Relaxed structures: Fm-3m Cu(111) on Pm-3m YZn(111)

4 cells of Cu(111) on 1 of YZn(111), with [01-1] along [10-1]; the film is strained by −0.5% and −0.5% in the plane and +0.3% along its normal. The learned potential PET-MAD placed the film on the substrate, for up to three pairs of terminations. DFT then relaxed up to 6 Å on each side of the interface, with the rest of the substrate held and the rest of the film rigid, and the same atoms of each slab alone.

The interface (Cu24Y6Zn6), relaxed in r2SCAN+rVV10:
36
Lattice="5.0246 0 0 -2.5123 4.3514 0 0 0 36" pbc="T T F"
Y 2.509 4.349 6.509
Zn -0.001 2.898 7.392
Y 2.515 1.448 8.442
Zn 0.002 0 9.468
Y -0.001 2.899 10.514
Zn 2.512 1.45 11.521
Y -2.51 4.35 12.552
Zn 0.015 2.892 13.576
Y 2.512 1.45 14.497
Zn -2.492 4.339 15.754
Y 0.008 2.895 16.762
Zn 2.502 1.455 17.386
Cu 5.006 0.012 18.549
Cu -1.258 2.192 19.345
Cu -0.013 4.346 19.345
Cu 1.233 2.19 19.355
Cu 1.241 0.717 21.343
Cu 3.788 0.714 21.335
Cu 2.512 2.918 21.344
Cu -0.002 2.902 21.378
Cu 0.017 1.44 23.413
Cu 2.531 1.44 23.393
Cu -1.243 3.619 23.414
Cu 1.274 3.618 23.413
Cu -1.222 2.156 25.462
Cu 1.29 2.156 25.462
Cu -2.478 4.332 25.462
Cu 0.034 4.332 25.462
Cu 1.294 0.698 27.501
Cu 3.806 0.698 27.501
Cu 0.038 2.874 27.501
Cu 2.55 2.874 27.501
Cu 0.038 1.424 29.535
Cu 2.55 1.424 29.535
Cu -1.218 3.6 29.535
Cu 1.294 3.6 29.535

The strained slab of Fm-3m Cu(111) alone (Cu24), relaxed in r2SCAN+rVV10:
24
Lattice="5.0246 0 0 -2.5123 4.3514 0 0 0 24" pbc="T T F"
Cu 2.487 0.007 6.873
Cu 4.999 0.007 6.873
Cu 1.23 2.183 6.873
Cu 3.743 2.183 6.873
Cu 1.229 0.734 8.912
Cu 3.741 0.734 8.912
Cu -0.027 2.91 8.912
Cu 2.485 2.91 8.912
Cu -0.009 1.45 10.966
Cu 2.503 1.45 10.966
Cu -1.265 3.625 10.966
Cu 1.247 3.625 10.966
Cu 1.258 2.171 13.018
Cu 3.77 2.171 13.018
Cu 0.001 4.346 13.018
Cu 2.514 4.346 13.018
Cu 1.261 0.712 15.056
Cu 3.774 0.712 15.056
Cu 0.005 2.888 15.056
Cu 2.518 2.888 15.056
Cu 0.005 1.438 17.091
Cu 2.518 1.438 17.091
Cu -1.251 3.614 17.091
Cu 1.261 3.614 17.091

The interface (Cu24Y6Zn6), relaxed in r2SCAN+rVV10:
36
Lattice="5.0246 0 0 -2.5123 4.3514 0 0 0 36" pbc="T T F"
Zn 0 2.901 6.578
Y 2.513 1.448 7.232
Zn 2.51 4.349 8.152
Y -0.001 2.898 9.327
Zn 2.514 1.452 10.317
Y 0 0 11.342
Zn -0.003 2.903 12.4
Y 2.52 1.446 13.499
Zn -2.5 4.345 14.254
Y 0.007 2.898 15.445
Zn 2.514 1.449 16.665
Y 5.021 0.002 17.166
Cu 1.258 2.173 18.925
Cu -1.254 2.172 18.956
Cu 0.003 4.349 18.951
Cu -2.507 4.346 19.616
Cu 0.009 2.902 21.084
Cu 1.314 0.751 21.342
Cu 3.731 0.752 21.346
Cu 2.524 2.845 21.348
Cu 0.022 1.455 23.335
Cu -1.222 3.614 23.336
Cu 1.269 3.615 23.337
Cu 2.535 1.443 23.403
Cu -1.222 2.163 25.409
Cu 1.29 2.163 25.409
Cu -2.478 4.338 25.409
Cu 0.034 4.338 25.409
Cu 1.294 0.704 27.448
Cu 3.806 0.704 27.448
Cu 0.038 2.88 27.448
Cu 2.55 2.88 27.448
Cu 0.038 1.43 29.482
Cu 2.55 1.43 29.482
Cu -1.218 3.606 29.482
Cu 1.294 3.606 29.482
